Relaxed point defects in Li2MgCdAs2 (P-4m2)

Each is one defect in a periodic cell, named by the atoms that it adds and removes. Nearby atoms may have rearranged, and its site needn't be the most stable one. Unless it was free, the lattice is the bulk crystal's, which may come from another functional.

Li in place of one As atom (As15Cd8Li17Mg8, charge -2), relaxed in r2SCAN:
48
Lattice="0 8.8031 -6.2088 8.8031 0 -6.2088 -8.8031 0 -6.2088" pbc="T T T"
Li -0.003 8.752 -18.58
Li -2.165 6.641 -15.526
Li 2.163 6.644 -15.526
Cd -4.379 8.788 -15.516
Cd 4.376 8.788 -15.517
As -2.207 4.432 -13.957
As 2.211 4.437 -13.961
As -6.595 8.779 -13.953
As -2.241 8.787 -13.86
As 2.232 8.793 -13.868
Li -4.365 4.413 -12.42
Li 4.368 4.412 -12.424
Li 0.006 4.451 -12.375
Mg -2.203 6.627 -12.403
Mg 2.203 6.631 -12.406
Li -4.439 8.793 -12.419
Li 4.435 8.79 -12.421
As -4.279 2.198 -10.935
Li -0.01 2.196 -10.851
As 4.284 2.199 -10.932
As -4.4 6.602 -10.917
As 4.402 6.6 -10.917
As 0.001 6.676 -10.928
Cd -0.015 0.191 -9.444
Cd 0.013 4.198 -9.443
Li -6.57 2.201 -9.335
Cd -4.377 4.412 -9.309
Cd 4.379 4.41 -9.308
Li -2.164 6.56 -9.316
Li 2.167 6.564 -9.315
Li -2.119 2.197 -9.185
Li 2.11 2.205 -9.193
As -2.232 4.416 -7.661
As 2.239 4.42 -7.656
As -2.212 8.771 -7.749
Li -0.001 0.01 -6.255
Mg -6.771 2.21 -6.341
Mg 6.762 2.196 -6.349
Li 0.003 4.386 -6.259
Mg -2.256 2.202 -6.2
Mg 2.258 2.203 -6.202
Mg -2.203 6.574 -6.198
Mg 2.205 6.58 -6.196
As 0.002 2.199 -4.736
As 0 6.523 -4.724
Cd 0.001 0.014 -3.118
Li -2.235 2.199 -3.131
Cd 0.001 4.381 -3.122

Li in place of one As atom (As15Cd8Li17Mg8, charge -4), relaxed in r2SCAN:
48
Lattice="0 8.8031 -6.2088 8.8031 0 -6.2088 -8.8031 0 -6.2088" pbc="T T T"
Cd -0.001 4.387 -15.502
Li -2.165 6.656 -15.513
Li 2.165 6.654 -15.511
As -2.213 4.417 -13.911
As 2.21 4.415 -13.908
As -6.596 8.796 -13.902
As -2.245 8.784 -13.863
As 2.246 8.783 -13.86
As 6.595 8.795 -13.904
Li -4.393 4.381 -12.392
Li 4.393 4.38 -12.393
Mg -6.595 6.583 -12.408
Mg -2.208 6.626 -12.409
Mg 2.208 6.625 -12.407
Li 0.001 0.034 -12.322
Mg -2.12 2.206 -12.271
Mg 2.119 2.205 -12.268
Li 0 4.366 -12.325
Li -0.001 2.196 -10.945
As -4.401 6.602 -10.931
As 4.401 6.601 -10.931
As 0 6.697 -10.931
Cd 0.001 0.292 -9.536
Cd 0.001 4.099 -9.541
Li -6.627 2.2 -9.258
Li -2.155 2.2 -9.329
Li 2.154 2.2 -9.328
Li 6.625 2.201 -9.26
Cd -4.418 4.43 -9.281
Cd 4.416 4.429 -9.282
Li -2.164 6.548 -9.307
Li 2.164 6.55 -9.305
Cd -4.381 8.77 -9.279
Cd 4.379 8.77 -9.279
As -2.24 4.424 -7.658
As 2.24 4.426 -7.655
Li 0 0.002 -6.291
Li 0 4.395 -6.292
Li -4.416 0.024 -6.181
Li 4.416 0.023 -6.181
Mg -2.193 2.203 -6.209
Mg 2.195 2.202 -6.207
Mg -2.208 6.581 -6.201
As -4.309 2.2 -4.668
As 0 2.2 -4.715
As 4.31 2.199 -4.664
As 0 6.505 -4.726
Cd -0.001 0.012 -3.082

Li in place of one As atom (As15Cd8Li17Mg8, charge -1, atomic moments summing to 1.1 μB), relaxed in r2SCAN:
48
Lattice="0 8.8031 -6.2088 8.8031 0 -6.2088 -8.8031 0 -6.2088" pbc="T T T"
Li -2.182 6.632 -15.516
Li 2.182 6.631 -15.516
Cd -4.393 8.788 -15.512
Cd 4.392 8.788 -15.512
As -2.208 4.416 -13.923
As 2.207 4.416 -13.923
As -6.595 8.792 -13.923
As -2.208 8.793 -13.896
As 2.207 8.793 -13.896
As 6.594 8.792 -13.922
Li 0 8.787 -12.461
Li -4.419 4.416 -12.409
Li 0 4.45 -12.45
Li 4.419 4.416 -12.409
Mg -6.599 6.593 -12.406
Mg -2.203 6.612 -12.406
Mg 2.204 6.612 -12.406
Mg 6.599 6.593 -12.406
Li -4.386 8.788 -12.409
Li 4.385 8.788 -12.409
Li 0 2.193 -11.026
As -4.401 6.601 -10.914
As 0 6.608 -10.906
As 4.401 6.601 -10.914
Cd -0.001 0.191 -9.419
Cd -0.001 4.2 -9.426
Li -2.213 2.204 -9.293
Li 2.213 2.204 -9.294
Cd -4.394 4.411 -9.303
Cd 4.393 4.412 -9.303
Li -2.184 6.571 -9.308
Li 2.183 6.572 -9.308
As -2.21 4.415 -7.687
As 2.209 4.414 -7.688
Li -0.001 4.414 -6.256
Mg -6.509 2.203 -6.234
Mg -2.194 2.202 -6.219
Mg 2.194 2.202 -6.219
Mg 6.509 2.203 -6.234
Li 0 8.751 -6.244
As -4.354 2.199 -4.693
As 0 2.2 -4.714
As 4.355 2.199 -4.694
As 0 6.594 -4.697
Cd -0.001 0 -3.116
Li -2.187 2.2 -3.106
Li 2.186 2.2 -3.106
Cd -0.001 4.397 -3.117

Li in place of one As atom (As15Cd8Li17Mg8, charge -3, atomic moments summing to 0.3 μB), relaxed in r2SCAN:
48
Lattice="0 8.8031 -6.2088 8.8031 0 -6.2088 -8.8031 0 -6.2088" pbc="T T T"
Li 0 8.789 -18.56
Li -2.166 6.643 -15.526
Li 2.165 6.643 -15.525
As -2.211 4.421 -13.937
As 2.211 4.422 -13.938
As -6.594 8.789 -13.932
As -2.24 8.787 -13.877
As 2.237 8.787 -13.878
As 6.592 8.787 -13.933
Mg -2.084 2.202 -12.407
Mg 2.08 2.205 -12.405
Li -4.383 4.396 -12.416
Li 0.002 4.414 -12.353
Li 4.383 4.396 -12.418
Mg -2.206 6.628 -12.416
Mg 2.206 6.629 -12.416
Li -0.002 2.196 -10.907
As -4.401 6.601 -10.929
As 4.401 6.601 -10.929
As 0 6.689 -10.938
Cd -0.004 0.232 -9.494
Cd 0.004 4.159 -9.496
Li -6.599 2.2 -9.304
Li -2.131 2.2 -9.296
Li 2.13 2.2 -9.298
Li 6.597 2.2 -9.305
Cd -4.399 4.416 -9.303
Cd 4.399 4.415 -9.303
Li -2.165 6.561 -9.317
Li 2.166 6.562 -9.316
Cd -4.403 8.784 -9.301
Cd 4.401 8.783 -9.301
As -2.235 4.419 -7.674
As 2.236 4.421 -7.671
Li -0.001 0.008 -6.28
Li 0 4.388 -6.282
Li -4.424 0.006 -6.206
Li 4.422 0.005 -6.206
Mg -2.218 2.202 -6.218
Mg 2.219 2.202 -6.218
Mg -2.207 6.576 -6.208
Mg 2.207 6.578 -6.208
As -4.393 2.199 -4.707
As 0 2.199 -4.735
As 4.393 2.199 -4.707
As 0 6.511 -4.733
Cd -0.001 0.017 -3.104
Cd 0 4.38 -3.108

Mg in place of one As atom (As15Cd8Li16Mg9, charge -3), loosely relaxed in r2SCAN:
48
Lattice="0 8.8031 -6.2088 8.8031 0 -6.2088 -8.8031 0 -6.2088" pbc="T T T"
Li 0.001 8.781 -18.578
Cd -0.001 4.377 -15.499
Li -2.191 6.63 -15.509
Li 2.191 6.63 -15.507
As -2.223 4.425 -13.925
As 2.222 4.424 -13.924
As -6.584 8.787 -13.92
As -2.242 8.774 -13.858
As 2.242 8.774 -13.856
As 6.582 8.786 -13.92
Mg -2.25 2.205 -12.382
Mg 2.252 2.205 -12.381
Li -4.405 4.403 -12.389
Li 0.001 4.419 -12.367
Li 4.406 4.402 -12.39
Mg -6.593 6.592 -12.398
Mg -2.21 6.617 -12.398
Mg 2.21 6.616 -12.397
Mg 6.593 6.591 -12.398
Mg -0.001 2.196 -10.914
As -4.401 6.602 -10.921
As 4.401 6.602 -10.921
As 0 6.693 -10.916
Cd 0 0.12 -9.408
Cd 0 4.268 -9.412
Li -2.234 2.201 -9.316
Li 2.234 2.201 -9.316
Cd -4.41 4.427 -9.292
Cd 4.407 4.426 -9.293
Li -2.189 6.575 -9.301
Li 2.189 6.576 -9.3
Cd -4.392 8.775 -9.292
Cd 4.39 8.775 -9.291
As -2.238 4.435 -7.653
As 2.238 4.436 -7.651
Li 0 0.004 -6.25
Li 0 4.395 -6.252
Li -4.402 0.002 -6.179
Li 4.402 0 -6.178
Mg -2.181 2.203 -6.217
Mg 2.183 2.203 -6.216
As -4.294 2.2 -4.678
As 0 2.2 -4.718
As 4.296 2.2 -4.676
As 0 6.506 -4.71
Cd -0.001 0.02 -3.081
Li -2.171 2.201 -3.087
Li 2.17 2.2 -3.085

Mg in place of one As atom (As15Cd8Li16Mg9, charge -2, atomic moments summing to 0.3 μB), relaxed in r2SCAN:
48
Lattice="0 8.8031 -6.2088 8.8031 0 -6.2088 -8.8031 0 -6.2088" pbc="T T T"
Li -2.185 6.627 -15.524
Li 2.183 6.629 -15.524
As -2.22 4.431 -13.951
As 2.221 4.434 -13.953
As -6.584 8.778 -13.948
As -2.239 8.779 -13.869
As 2.234 8.782 -13.872
As 6.582 8.775 -13.949
Li -4.397 4.419 -12.408
Li 4.398 4.419 -12.411
Li 0.004 4.464 -12.422
Mg -6.595 6.587 -12.405
Mg -2.207 6.62 -12.404
Mg 2.207 6.622 -12.406
Mg 6.596 6.583 -12.406
Li -4.409 8.786 -12.406
Li 4.407 8.785 -12.408
Mg -0.001 2.195 -10.925
As -4.401 6.601 -10.922
As 4.401 6.601 -10.923
As 0.001 6.679 -10.925
Cd -0.009 0.098 -9.387
Cd 0.005 4.29 -9.388
Cd -4.39 4.418 -9.311
Cd 4.391 4.418 -9.31
Li -2.183 6.575 -9.315
Li 2.184 6.577 -9.314
Cd -4.413 8.782 -9.31
Cd 4.409 8.78 -9.31
Li -2.209 2.197 -9.242
Li 2.207 2.205 -9.244
As -2.233 4.426 -7.666
As 2.236 4.428 -7.662
Mg -6.56 2.206 -6.303
Mg 6.557 2.201 -6.304
Li -0.001 0.006 -6.246
Mg -2.208 2.203 -6.216
Mg 2.208 2.202 -6.216
Li 0.001 4.392 -6.248
Li -0.002 8.736 -6.214
As -4.378 2.2 -4.707
As 0 2.199 -4.736
As 4.378 2.198 -4.707
As 0 6.52 -4.72
Cd -0.001 0.02 -3.111
Li -2.193 2.2 -3.132
Li 2.191 2.2 -3.131
Cd 0 4.376 -3.113

Cd in place of one As atom (As15Cd9Li16Mg8, charge -3), loosely relaxed in r2SCAN:
48
Lattice="0 8.8031 -6.2088 8.8031 0 -6.2088 -8.8031 0 -6.2088" pbc="T T T"
Cd -0.001 4.38 -15.497
Li -2.191 6.626 -15.506
Li 2.19 6.625 -15.505
Cd -4.406 8.785 -15.502
Cd 4.404 8.785 -15.503
As -2.226 4.424 -13.929
As 2.224 4.423 -13.928
As -6.581 8.788 -13.924
As -2.24 8.773 -13.858
As 2.24 8.772 -13.856
As 6.579 8.786 -13.925
Mg -2.207 2.204 -12.369
Mg 2.207 2.204 -12.366
Li -4.402 4.399 -12.393
Li 4.402 4.399 -12.394
Mg -6.596 6.596 -12.397
Mg -2.207 6.613 -12.398
Mg 2.207 6.612 -12.396
Mg 6.597 6.595 -12.398
Li 0 0.014 -12.347
Li 0 4.385 -12.346
Cd 0.002 2.199 -10.966
As -4.401 6.602 -10.917
As 4.401 6.601 -10.916
As 0 6.685 -10.912
Cd 0 0.11 -9.387
Cd 0.001 4.282 -9.39
Li -6.623 2.201 -9.293
Li -2.164 2.2 -9.349
Li 2.165 2.199 -9.346
Li 6.621 2.201 -9.295
Cd -4.403 4.416 -9.295
Cd 4.4 4.416 -9.296
Li -2.189 6.58 -9.298
Li 2.189 6.581 -9.297
As -2.236 4.435 -7.653
As 2.236 4.436 -7.65
Li -4.405 0.005 -6.183
Li 0 0.002 -6.241
Li 4.405 0.004 -6.182
Mg -2.186 2.203 -6.218
Mg 2.188 2.203 -6.216
Li 0 4.398 -6.242
As -4.312 2.2 -4.687
As 0 2.2 -4.715
As 4.313 2.2 -4.684
As 0 6.515 -4.706
Cd -0.001 0.016 -3.079

One interstitial Li atom (As36Cd18Li37Mg18, charge +1), relaxed in r2SCAN:
109
Lattice="-4.4015 -4.4015 12.4176 8.8031 -8.8031 6.2088 4.4015 13.2046 0" pbc="T T T"
As 4.403 6.603 1.499
As 4.447 11.038 1.497
Li 2.204 0 1.61
Li 6.618 2.21 3.111
Cd 4.399 4.408 3.109
Li 2.2 6.607 3.105
Li 6.604 6.6 3.105
Cd 4.404 8.794 3.108
Cd 8.802 8.793 3.108
Li 2.204 -2.311 3.161
Cd -0.117 -0.003 3.174
Cd 4.519 -0.001 3.178
Li 2.197 2.313 3.161
As 2.2 -0.001 4.647
As 6.603 -4.402 4.708
As 6.65 0 4.74
As 2.202 4.417 4.72
As 6.601 4.399 4.705
As 2.204 8.807 4.702
As 6.604 8.79 4.72
Mg 6.603 -6.607 6.2
Li 4.405 -4.401 6.214
Li 8.802 -4.384 6.204
Mg 2.201 -2.204 6.206
Mg 6.604 -2.212 6.218
Mg 11.005 -2.187 6.21
Li -0.009 0.003 6.22
Li 4.411 0.001 6.222
Li 8.829 0.003 6.229
Mg 2.202 2.205 6.203
Mg 6.609 2.21 6.219
Mg 11.008 2.209 6.203
Li 4.402 4.403 6.215
Li 8.804 4.401 6.21
Mg 2.203 6.615 6.209
Mg 6.604 6.594 6.213
Li 4.402 8.804 6.214
Mg 2.199 10.992 6.214
As 4.409 -6.603 7.705
As 8.847 -6.636 7.704
As 0.001 -2.201 7.707
As 4.397 -2.195 7.702
As 8.805 -2.205 7.709
As 0.001 2.2 7.695
As 4.401 2.193 7.702
As 8.813 2.2 7.712
As 4.402 6.606 7.713
Li 2.206 -6.602 9.314
Li 6.588 -6.594 9.318
Cd 0.014 -4.403 9.312
Cd 4.41 -4.399 9.298
Cd 8.805 -4.396 9.315
Li -2.199 -2.19 9.295
Li 2.206 -2.199 9.311
Li 6.601 -2.195 9.314
Cd 0.016 0.002 9.301
Cd 4.404 -0.005 9.317
Cd 8.798 -0.006 9.316
Li 2.202 2.181 9.301
Li 6.602 2.194 9.318
Li 10.988 2.191 9.32
Cd -0.01 4.399 9.295
Cd 4.417 4.393 9.299
Cd 8.782 4.399 9.306
Li 2.202 6.592 9.294
As 6.557 -8.802 10.947
As 2.217 -4.4 10.907
As 6.604 -4.399 10.91
As -2.199 0.046 10.884
As 2.2 -0.008 10.922
As 6.602 0.001 10.918
As 2.202 4.357 10.883
As 6.597 4.404 10.925
As -2.198 -4.4 10.972
Mg -2.2 -2.1 12.338
Mg 2.202 6.502 12.336
Li 4.378 -8.801 12.437
Mg 2.197 -6.595 12.41
Mg 6.596 -6.589 12.421
Li 0.071 -4.398 12.352
Li 4.403 -4.395 12.416
Li 8.803 -4.394 12.42
Mg 2.199 -2.206 12.411
Mg 6.602 -2.197 12.412
Li 0.004 0.015 12.413
Li 4.404 0.001 12.416
Li 8.801 0.003 12.417
Mg 2.203 2.187 12.417
Mg 6.603 2.196 12.416
Li 0.002 4.39 12.413
Li 4.405 4.388 12.415
As -0.044 -6.566 13.918
As 4.392 -6.595 13.915
As -0.045 -2.234 13.917
As 4.396 -2.197 13.913
As 8.805 -2.193 13.918
As 4.403 2.206 13.915
As 8.806 2.195 13.922
Cd 4.39 -8.804 15.508
Li 2.217 -6.609 15.53
Li 6.603 -6.585 15.512
Cd 4.421 -4.397 15.513
Li 6.599 -2.196 15.519
Cd 4.392 0.003 15.511
Cd 8.793 -0.002 15.523
Li 6.6 2.2 15.518
As 6.611 -4.391 17.13
As 6.587 0.002 17.117
Li 8.735 0.002 18.561

Mg in place of one Li atom (As36Cd18Li35Mg19, charge +1), relaxed in r2SCAN:
108
Lattice="-4.4015 -4.4015 12.4176 8.8031 -8.8031 6.2088 4.4015 13.2046 0" pbc="T T T"
As 4.403 6.62 1.492
As 4.403 10.991 1.489
Li 2.205 -2.213 3.086
Cd -0.068 -0.07 3.104
Cd 4.471 -0.069 3.104
Mg 2.201 2.202 3.105
Li 6.619 2.205 3.125
Cd 4.472 4.47 3.106
Li 2.199 6.616 3.086
Li 6.626 6.627 3.104
Cd 4.403 8.803 3.113
As 6.615 -4.403 4.715
As 2.202 0.033 4.689
As 6.619 0.003 4.717
As 2.201 4.371 4.688
As 6.622 4.41 4.721
As 2.198 8.789 4.705
As 6.609 8.819 4.708
Mg 6.593 -6.602 6.195
Li 4.408 -4.394 6.213
Li 8.813 -4.382 6.204
Mg 2.201 -2.208 6.216
Mg 6.598 -2.202 6.207
Li -0.018 0.01 6.218
Li 4.419 0.013 6.222
Li 8.812 0.012 6.213
Mg 6.605 2.204 6.218
Mg 10.999 2.2 6.204
Li 4.421 4.399 6.222
Li 8.816 4.406 6.219
Mg 2.2 6.612 6.218
Mg 6.611 6.616 6.21
Li 4.403 8.804 6.208
Mg 2.198 10.992 6.202
Mg 2.201 2.202 6.285
As 4.412 -6.596 7.712
As 8.833 -6.6 7.728
As 0.002 -2.194 7.695
As 4.395 -2.188 7.703
As 8.801 -2.184 7.7
As -0.009 2.203 7.719
As 4.407 2.202 7.725
As 8.802 2.202 7.709
As 4.403 6.598 7.698
Li 2.201 -6.605 9.316
Li 6.585 -6.602 9.331
Cd 0.005 -4.403 9.296
Cd 4.385 -4.393 9.307
Cd 8.732 -4.334 9.313
Li -2.201 -2.199 9.284
Li 2.196 -2.195 9.314
Li 6.58 -2.176 9.315
Cd 0.005 -0.006 9.312
Cd 4.396 -0.003 9.326
Cd 8.791 0.006 9.318
Li 2.198 2.204 9.342
Li 6.603 2.202 9.323
Li 10.983 2.179 9.31
Cd 0.002 4.405 9.319
Cd 4.404 4.407 9.322
Cd 8.79 4.397 9.309
Li 2.202 6.596 9.307
As 6.586 -8.807 10.924
As -2.197 -4.409 10.9
As 2.191 -4.395 10.92
As 6.58 -4.398 10.925
As -2.2 0.008 10.906
As 2.193 0.001 10.929
As 6.597 0.002 10.922
As 2.203 4.403 10.921
As 6.603 4.404 10.919
Mg -2.2 -2.201 12.338
Li 4.393 -8.805 12.425
Mg 2.208 -6.604 12.411
Mg 6.597 -6.604 12.422
Li -0.005 -4.417 12.412
Li 4.39 -4.398 12.427
Li 8.784 -4.405 12.428
Mg 2.211 -2.198 12.407
Mg 6.594 -2.194 12.418
Li -0.007 0.021 12.415
Li 4.401 0.006 12.426
Li 8.799 -0.001 12.418
Mg 2.209 2.206 12.421
Mg 6.604 2.202 12.415
Li 0.002 4.405 12.41
Li 4.408 4.394 12.417
Mg 2.205 6.598 12.408
Li 0.01 8.789 12.41
As 0.006 -6.618 13.91
As 4.403 -6.603 13.915
As -0.029 -2.199 13.938
As 4.391 -2.196 13.923
As 8.801 -2.208 13.908
As 4.407 2.204 13.919
As 8.805 2.198 13.91
Cd 0.012 -8.814 15.528
Cd 4.402 -8.811 15.51
Li 2.226 -6.621 15.522
Li 6.599 -6.597 15.522
Cd 4.412 -4.406 15.516
Li 6.603 -2.202 15.525
Cd 4.415 0.007 15.52
Cd 8.802 -0.003 15.507
Li 6.61 2.201 15.519
As 6.603 -4.399 17.127
As 6.614 0.003 17.131
Mg 6.602 -6.597 18.616

One Li vacancy (As36Cd18Li35Mg18, charge -1), relaxed in r2SCAN:
107
Lattice="-4.4015 -4.4015 12.4176 8.8031 -8.8031 6.2088 4.4015 13.2046 0" pbc="T T T"
As 4.395 6.586 1.504
As 4.401 10.973 1.532
Cd 0 -0.002 3.004
Li 2.186 -2.212 3.101
Cd 4.398 -0.003 3.098
Li 2.183 2.208 3.101
Cd 4.389 4.381 3.101
Li 2.2 6.602 3.114
Li 6.598 6.598 3.104
Cd 4.401 8.805 3.107
As 6.609 -4.416 4.718
As 2.196 0.001 4.696
As 6.607 0.001 4.71
As 2.201 4.408 4.726
As 6.592 4.396 4.703
As 2.196 8.795 4.727
As 6.615 8.79 4.721
Mg 6.679 -6.677 6.207
Li 4.424 -4.423 6.215
Li 8.805 -4.405 6.235
Mg 2.209 -2.199 6.195
Mg 6.613 -2.204 6.206
Li 0.004 0.001 6.186
Li 4.399 0.002 6.204
Li 8.824 0.024 6.217
Mg 2.2 2.196 6.201
Mg 6.611 2.204 6.209
Mg 11.078 2.275 6.208
Li -0.001 4.412 6.223
Li 4.402 4.407 6.209
Li 8.813 4.403 6.19
Mg 2.197 6.601 6.224
Mg 6.617 6.59 6.209
Li 4.408 8.802 6.212
As 4.425 -6.611 7.701
As 8.804 -6.572 7.738
As 0.012 -2.194 7.692
As 4.409 -2.203 7.707
As 8.806 -2.182 7.714
As -0.002 2.199 7.708
As 4.403 2.202 7.711
As 8.82 2.215 7.701
As 4.417 6.596 7.699
Li 2.21 -6.603 9.309
Li 6.622 -6.595 9.312
Cd -0.008 -4.405 9.309
Cd 4.414 -4.416 9.311
Cd 8.804 -4.41 9.315
Li -2.193 -2.218 9.315
Li 2.201 -2.206 9.307
Li 6.609 -2.2 9.319
Cd -0.014 -0.009 9.311
Cd 4.401 -0.004 9.314
Cd 8.81 0.016 9.313
Li 2.194 2.209 9.316
Li 6.61 2.209 9.313
Li 11.021 2.194 9.314
Cd -0.006 4.407 9.315
Cd 4.391 4.407 9.319
Cd 8.812 4.403 9.313
Li 2.208 6.619 9.319
As 6.613 -8.802 10.91
As -2.172 -4.402 10.886
As 2.212 -4.404 10.91
As 6.602 -4.391 10.933
As -2.208 -0.015 10.926
As 2.193 0 10.915
As 6.603 0.006 10.922
As 2.188 4.42 10.924
As 6.6 4.406 10.92
Mg 6.598 -10.999 12.417
Li 4.408 -8.807 12.422
Mg 2.194 -6.598 12.419
Mg 6.601 -6.606 12.411
Li -0.008 -4.404 12.398
Li 4.402 -4.397 12.419
Mg -2.276 -2.276 12.415
Mg 2.189 -2.21 12.412
Mg 6.601 -2.198 12.428
Li -0.022 -0.02 12.424
Li 4.394 0.005 12.422
Li 8.804 0.001 12.449
Mg 2.187 2.208 12.411
Mg 6.6 2.208 12.424
Li -0.004 4.409 12.445
Li 4.377 4.423 12.418
Mg 2.125 6.676 12.417
As -0.016 -6.598 13.909
As 4.4 -6.6 13.919
As -0.019 -2.213 13.904
As 4.385 -2.203 13.905
As 8.798 -2.189 13.933
As 4.386 2.211 13.903
As 8.8 2.193 13.927
Cd 0.006 -8.801 15.522
Cd 4.401 -8.813 15.526
Li 2.196 -6.608 15.523
Li 6.601 -6.603 15.53
Cd 4.411 -4.398 15.525
Li 2.191 -2.203 15.516
Li 6.59 -2.185 15.528
Cd 4.407 -0.001 15.519
Li 6.59 2.186 15.526
Cd 8.802 -0.002 15.62
As 6.608 -4.387 17.138
As 6.573 -0.001 17.095
Mg 6.601 -6.603 18.623

Li in place of one Mg atom (As36Cd18Li37Mg17, charge -1), relaxed in r2SCAN:
108
Lattice="-4.4015 -4.4015 12.4176 8.8031 -8.8031 6.2088 4.4015 13.2046 0" pbc="T T T"
As 4.398 6.593 1.497
As 4.405 11.011 1.5
Li 2.198 2.194 3.003
Li 2.199 -2.193 3.099
Cd -0.015 0.026 3.096
Cd 4.414 0.025 3.093
Cd 4.412 4.368 3.091
Li 2.203 6.589 3.098
Li 6.596 6.596 3.105
Cd 4.4 8.799 3.096
As 6.608 -4.407 4.711
As 2.201 -0.005 4.7
As 6.612 -0.008 4.72
As 2.203 4.401 4.696
As 6.609 4.402 4.718
As 2.202 8.804 4.714
As 6.601 8.8 4.709
Mg 6.611 -6.601 6.234
Li 8.864 -4.463 6.212
Li 4.404 -4.404 6.21
Mg -2.206 -2.203 6.234
Mg 2.196 -2.2 6.207
Mg 6.617 -2.215 6.21
Li 0.002 -0.004 6.211
Li 4.402 -0.007 6.204
Li 8.812 -0.003 6.217
Mg 2.2 2.199 6.179
Mg 6.608 2.197 6.206
Mg 11.018 2.217 6.208
Li 0.003 4.401 6.199
Li 4.4 4.4 6.202
Li 8.808 4.407 6.213
Mg 2.2 6.593 6.2
Mg 6.599 6.599 6.207
Li 4.401 8.806 6.217
As 4.388 -6.602 7.712
As 8.785 -6.604 7.714
As 0.001 -2.203 7.714
As 4.404 -2.205 7.706
As 8.81 -2.211 7.708
As 0.004 2.204 7.691
As 4.401 2.195 7.701
As 8.808 2.202 7.712
As 4.401 6.594 7.698
Li 6.608 -6.604 9.308
Cd -0.034 -4.416 9.322
Cd 4.392 -4.406 9.319
Cd 8.792 -4.436 9.302
Li 2.188 -2.205 9.319
Li 6.607 -2.208 9.313
Cd -0.032 0.007 9.319
Cd 4.392 -0.009 9.314
Cd 8.808 -0.012 9.311
Li 2.194 2.188 9.305
Li 6.601 2.199 9.313
Li 11.01 2.202 9.323
Cd -0.001 4.395 9.305
Cd 4.394 4.395 9.308
Cd 8.802 4.402 9.319
Li 2.198 6.608 9.319
Li 6.591 6.607 9.313
Li -2.204 -2.203 9.416
As 6.593 -8.81 10.933
As -2.202 -4.423 10.913
As 2.187 -4.397 10.918
As 6.594 -4.398 10.923
As -2.201 0.017 10.912
As 2.191 -0.01 10.916
As 6.602 0 10.917
As 2.197 4.382 10.915
As 6.595 4.402 10.92
Li 4.394 -8.803 12.432
Mg 2.184 -6.589 12.415
Mg 6.596 -6.601 12.417
Li 4.393 -4.396 12.418
Li -4.339 -4.339 12.424
Li -0.064 -4.34 12.422
Li -2.201 -2.201 12.415
Mg 2.19 -2.203 12.441
Mg 6.603 -2.205 12.416
Li -0.061 -0.062 12.42
Li 4.396 -0.003 12.42
Li 8.803 0.003 12.428
Mg 2.188 2.181 12.413
Mg 6.601 2.199 12.423
Li 0.001 4.402 12.425
Li 4.392 4.402 12.425
Mg 2.198 6.606 12.391
As -0.008 -6.598 13.916
As 4.389 -6.594 13.908
As 0.015 -2.203 13.921
As 4.412 -2.198 13.918
As 8.801 -2.207 13.905
As 4.395 2.197 13.917
As 8.795 2.2 13.927
Cd 0.004 -8.802 15.522
Cd 4.428 -8.792 15.533
Li 2.197 -6.605 15.523
Li 6.601 -6.61 15.528
Cd 4.404 -4.403 15.523
Li 2.193 -2.203 15.514
Li 6.61 -2.192 15.523
Cd 4.408 -0.004 15.529
Cd 8.832 -0.015 15.534
Li 6.609 2.2 15.532
As 6.607 -4.384 17.127
As 6.611 0.008 17.131
Mg 6.605 -6.611 18.599
